Crystal record: Sc2InSe4Cl (C2/m)

This crystal was derived from Bi2InSe4Cl (C2/m; itself a constructed crystal) by replacing Bi by Sc.

How was it computed?
The geometry is from PBEsol (VASP, 450 eV cutoff) under symmetry constraints. Single-point runs followed with the hybrid HSE06 (VASP). Values from the machine-learned potential PET-OMat-S follow a separate relaxation.

Computing times, on virtual CPUs of a shared AMD EPYC server
Method | k-points | One run
PBEsol (VASP) | 6×6×6 | 4.6 min on 1 CPU
r2SCAN0 (VASP) | 3×3×3 | 3.6 min on 16 CPUs
HSE06 (VASP) | 3×3×3 | 3.5 min on 16 CPUs
PET-OMat-S | n/a | under 1 s on 1 CPU
One run is the wall time to compute the 8-atom cell from scratch, at fixed geometry with those k-points, plus any analysis of its bands, orbitals and charges, which differs between methods.

A machine-learned potential finds that this structure, once disturbed, distorts and gains at least 103 meV per atom.

Where are the atoms?
The crystal is monoclinic (C2/m). Its primitive cell in POSCAR format:
Sc2InSe4Cl
1.0
0 -3.7674 0
-6.2512 1.8837 -0.8192
-2.2855 1.8837 -7.5523
Cl Se In Sc
1 4 1 2
Direct
0.5 0.5 0.5
0.8263 0.984 0.6686
0.1737 0.016 0.3314
0.6431 0.3472 0.939
0.3569 0.6528 0.061
0 0 0
0.8195 0.3378 0.3013
0.1805 0.6622 0.6987

What does the calculation predict?
Property | Method and value
Band gap (eV) | PBEsol gives 0.26, HSE06 gives 0.96
Formation energy (eV/atom) | PBEsol gives −1.291, PET-OMat-S gives −1.269
Volume per atom (Å³) | PBEsol gives 21.35, PET-OMat-S gives 22.50
Bulk modulus (GPa) | PBEsol gives 71, PET-OMat-S gives 60
Shear modulus (GPa) | PBEsol gives 33, PET-OMat-S gives 20
Debye temperature from elasticity (K) | PBEsol gives 297, PET-OMat-S gives 232

r2SCAN0 typically makes a semiconductor's gap 0.7 eV too wide. The hybrid r2SCAN0 in the program VASP disagrees on the band gap, giving 1.83 eV.

What is known of its stability?
At 0 K, PBEsol finds it unstable, with imaginary vibration at the zone centre (down to 65i cm⁻¹).